Relaxed point defects in Fe5AlSi4 (P4/mmm)

Each is one defect in a periodic cell, named by the atoms that it adds and removes. Nearby atoms may have rearranged, and its site needn't be the most stable one. Unless it was free, the lattice is the bulk crystal's, which may come from another functional.

One Fe vacancy (Al10Fe49Si40), relaxed in r2SCAN:
99
Lattice="-2.7434 8.2303 0 -8.2303 -2.7434 0 2.7434 0 13.7631" pbc="T T T"
Fe -8.23 0.001 0.002
Fe -5.487 0 0
Fe -2.744 0.001 0.013
Fe -8.23 2.742 0
Fe -5.487 2.743 0.002
Fe -2.743 2.746 0
Fe -8.228 5.486 0.002
Fe -5.488 5.486 0
Fe -2.744 5.487 0.002
Si -6.854 -1.369 1.363
Si -4.115 -1.372 1.375
Si -6.862 1.371 1.372
Si -4.114 1.368 1.374
Si -1.375 1.376 1.364
Si -9.598 4.111 1.363
Si -6.859 4.119 1.372
Si -4.112 4.116 1.372
Si -1.372 4.115 1.374
Si -4.119 6.855 1.364
Fe -8.23 -0.015 2.704
Fe -5.49 -0.003 2.699
Fe -2.728 0 2.708
Fe 0 0 2.693
Fe -8.233 2.745 2.698
Fe -5.487 2.743 2.696
Fe -2.74 2.742 2.698
Fe -8.244 5.487 2.704
Fe -5.484 5.489 2.699
Fe -2.744 5.502 2.704
Si -6.901 -1.413 4.148
Si -4.115 -1.372 4.107
Si -1.331 1.33 4.148
Si -6.861 1.382 4.119
Si -4.125 1.369 4.119
Si -6.849 4.117 4.119
Si -4.113 4.105 4.119
Si -1.372 4.115 4.107
Si -9.642 4.157 4.148
Si -4.073 6.9 4.148
Fe -5.513 -0.016 5.374
Fe -2.756 -0.004 5.371
Fe -5.487 2.743 5.377
Fe -2.727 2.718 5.374
Fe -8.247 2.769 5.374
Fe -0.005 2.755 5.37
Fe -8.219 5.491 5.37
Fe -5.461 5.503 5.374
Fe -2.74 5.475 5.37
Al -6.879 -1.391 6.867
Al -4.116 -1.372 6.889
Al -6.86 1.378 6.881
Al -4.121 1.371 6.881
Al -1.353 1.351 6.867
Al -6.853 4.116 6.881
Al -4.114 4.109 6.881
Al -1.372 4.115 6.888
Al -4.095 6.878 6.867
Al -1.391 6.879 6.867
Fe -5.489 -0.003 8.382
Fe -2.73 0 8.372
Fe 0 0 8.442
Fe -8.233 2.746 8.382
Fe -5.487 2.743 8.386
Fe -2.741 2.741 8.382
Fe 0 2.729 8.372
Fe -8.244 5.487 8.37
Fe -5.484 5.489 8.382
Fe -2.744 5.501 8.372
Si -4.115 -1.372 9.632
Si -6.863 1.37 9.636
Si -4.114 1.368 9.636
Si -6.86 4.119 9.635
Si -4.111 4.117 9.636
Si -1.372 4.115 9.633
Si -1.378 1.379 9.651
Si 1.379 1.378 9.651
Si -4.123 6.852 9.651
Si -1.365 6.851 9.651
Fe -5.487 0 11.067
Fe -2.747 0 11.065
Fe 0 0 11.094
Fe -5.487 2.743 11.066
Fe -2.743 2.744 11.067
Fe 0 2.747 11.066
Fe -8.227 5.487 11.062
Fe -5.487 5.487 11.067
Fe -2.744 5.483 11.066
Fe -0.001 5.487 11.067
Si -4.114 -1.371 12.393
Si -6.857 1.373 12.393
Si -4.115 1.374 12.394
Si -1.373 1.373 12.397
Si 1.372 1.373 12.395
Si -6.857 4.113 12.392
Si -4.116 4.113 12.394
Si -1.373 4.114 12.395
Si -4.116 6.858 12.396
Si -1.372 6.858 12.395
Fe -5.486 -2.743 13.756

One Al vacancy (Al9Fe50Si40, net moment 3.6 μB), relaxed in r2SCAN:
99
Lattice="-2.7434 8.2303 0 -8.2303 -2.7434 0 2.7434 0 13.7631" pbc="T T T"
Fe -8.233 -0.001 0.009
Fe -5.486 0 0.006
Fe -2.74 0.002 0.005
Fe -0.002 0.004 0.009
Fe -8.232 2.746 0.003
Fe -5.488 2.741 0.001
Fe -2.741 2.741 0.004
Fe -8.229 5.489 0.006
Fe -5.486 5.484 0.001
Fe -2.744 5.488 0.001
Si -6.86 -1.37 1.366
Si -4.111 -1.371 1.367
Si -6.86 1.372 1.367
Si -4.112 1.373 1.367
Si -1.373 1.373 1.362
Si -9.604 4.116 1.367
Si -6.857 4.113 1.368
Si -4.114 4.113 1.366
Si -1.374 4.117 1.367
Si -4.117 6.859 1.367
Fe -8.23 0.002 2.706
Fe -5.485 -0.001 2.704
Fe -2.743 0 2.701
Fe -0.002 0.002 2.706
Fe -8.231 2.744 2.699
Fe -5.486 2.739 2.697
Fe -2.74 2.745 2.699
Fe -8.231 5.486 2.704
Fe -5.489 5.485 2.697
Fe -2.745 5.491 2.697
Si -6.859 -1.371 4.09
Si -4.116 -1.374 4.12
Si -6.856 1.371 4.12
Si -4.115 1.371 4.121
Si -1.371 1.375 4.121
Si -9.605 4.117 4.12
Si -6.86 4.116 4.121
Si -4.115 4.115 4.118
Si -1.371 4.115 4.121
Si -4.115 6.86 4.121
Fe -5.506 -0.023 5.4
Fe -2.744 0 5.377
Fe 0.019 0.024 5.4
Fe -8.23 2.744 5.376
Fe -5.484 2.739 5.377
Fe -2.739 2.747 5.378
Fe 0.024 2.724 5.4
Fe -8.254 5.507 5.4
Fe -5.492 5.484 5.377
Fe -2.747 5.492 5.377
Si -6.858 -1.372 6.817
Al -4.093 -1.371 6.864
Al -6.859 1.395 6.863
Al -4.112 1.376 6.876
Al -1.394 1.372 6.863
Al -6.855 4.113 6.876
Al -4.115 4.116 6.889
Al -1.376 4.118 6.876
Al -1.371 6.836 6.863
Al -4.118 6.855 6.876
Fe -5.566 -0.08 8.359
Fe -2.743 0 8.392
Fe 0.08 0.082 8.359
Fe -8.23 2.744 8.39
Fe -5.49 2.722 8.392
Fe -2.721 2.741 8.392
Fe 0.082 2.663 8.358
Fe -5.509 5.49 8.393
Fe -2.74 5.509 8.391
Fe -8.311 5.567 8.359
Si -4.115 4.115 9.648
Si -4.14 -1.371 9.699
Si -6.859 1.348 9.699
Si -4.115 1.367 9.655
Si -1.347 1.372 9.699
Si -6.864 4.116 9.654
Si -1.366 4.116 9.654
Si -4.115 6.864 9.655
Si -1.371 6.883 9.699
Fe -5.459 0.03 11.073
Fe -2.743 0 11.068
Fe -0.028 -0.029 11.071
Fe -2.755 2.741 11.069
Fe -5.489 2.756 11.069
Fe -0.029 2.772 11.071
Fe -8.201 5.46 11.073
Fe -5.475 5.489 11.071
Fe -2.742 5.475 11.069
Fe 0 5.488 11.065
Si 1.371 1.373 12.328
Si -4.121 -1.371 12.395
Si -6.859 1.366 12.394
Si -4.121 1.368 12.393
Si -1.365 1.372 12.394
Si -6.863 4.122 12.393
Si -4.115 4.115 12.4
Si -1.367 4.109 12.392
Si -4.108 6.863 12.393
Si -1.372 6.865 12.394

One Si vacancy (Al10Fe50Si39, net moment 3.7 μB), relaxed in r2SCAN:
99
Lattice="-2.7434 8.2303 0 -8.2303 -2.7434 0 2.7434 0 13.7631" pbc="T T T"
Fe -6.786 -1.448 1.29
Si -4.17 -1.415 1.316
Si -6.887 4.143 1.315
Si -9.553 4.165 1.314
Si -6.86 1.348 1.367
Si -4.105 1.383 1.362
Si -1.354 1.366 1.364
Si -4.105 4.117 1.36
Si -1.365 4.113 1.359
Si -4.124 6.845 1.368
Fe -8.236 0.003 2.7
Fe -5.464 0.013 2.705
Fe -2.749 -0.01 2.686
Fe -0.013 -0.03 2.705
Fe -2.737 2.741 2.688
Fe -8.224 2.752 2.682
Fe -5.486 2.75 2.686
Fe -8.207 5.463 2.729
Fe -5.496 5.482 2.682
Fe -2.732 5.485 2.685
Si -6.859 -1.373 4.09
Si -4.101 -1.37 4.122
Si -6.853 1.37 4.108
Si -4.111 1.369 4.11
Si -1.369 1.361 4.109
Si -9.602 4.1 4.123
Si -6.849 4.104 4.119
Si -4.111 4.114 4.103
Si -1.362 4.112 4.107
Si -4.114 6.851 4.109
Fe -5.483 -0.004 5.376
Fe -2.737 -0.004 5.377
Fe 0.004 -0.005 5.375
Fe -8.224 2.735 5.377
Fe -5.481 2.74 5.373
Fe -2.74 2.739 5.368
Fe 0.005 2.738 5.372
Fe -8.225 5.483 5.381
Fe -5.478 5.482 5.373
Fe -2.741 5.477 5.373
Al -6.855 -1.376 6.878
Al -4.111 -1.375 6.879
Al -6.854 1.365 6.88
Al -4.111 1.367 6.879
Al -1.365 1.369 6.879
Al -6.855 4.111 6.88
Al -4.109 4.108 6.88
Al -1.366 4.107 6.88
Al -4.108 6.855 6.88
Al -1.368 6.854 6.879
Fe -5.482 -0.005 8.384
Fe -2.739 -0.003 8.384
Fe 0.005 -0.004 8.386
Fe -8.226 2.739 8.386
Fe -5.482 2.739 8.384
Fe -2.739 2.738 8.385
Fe 0.004 2.739 8.388
Fe -8.226 5.482 8.387
Fe -5.483 5.483 8.378
Fe -2.738 5.483 8.384
Si -4.113 -1.373 9.644
Si -6.848 1.367 9.647
Si -1.374 1.368 9.649
Si 1.378 1.363 9.648
Si -6.856 4.11 9.642
Si -4.109 4.111 9.641
Si -1.368 4.116 9.646
Si -4.11 6.856 9.642
Si -4.11 1.367 9.65
Si -1.367 6.855 9.65
Fe -5.476 -0.013 11.063
Fe -2.741 -0.015 11.073
Fe -0.004 -0.009 11.063
Fe 0.002 2.741 11.062
Fe -5.481 2.752 11.069
Fe -2.746 2.752 11.067
Fe -8.214 5.481 11.074
Fe -5.482 5.484 11.058
Fe -2.749 5.483 11.072
Fe 0.011 5.485 11.066
Si -6.852 1.367 12.389
Si -4.114 1.377 12.381
Si -1.371 1.38 12.39
Si 1.361 1.364 12.386
Si -6.812 4.143 12.432
Si -1.363 4.117 12.395
Si -4.162 4.163 12.449
Si -4.146 6.818 12.431
Si -1.373 6.852 12.386
Si -4.072 -1.417 12.457
Fe -5.507 -0.003 13.739
Fe -2.731 0.053 13.747
Fe -0.051 8.203 13.748
Fe -0.026 -0.011 13.756
Fe -5.474 2.719 13.757
Fe 0 2.743 13.756
Fe -2.743 2.77 13.756
Fe -2.716 5.488 13.757
Fe 0.027 5.491 13.757
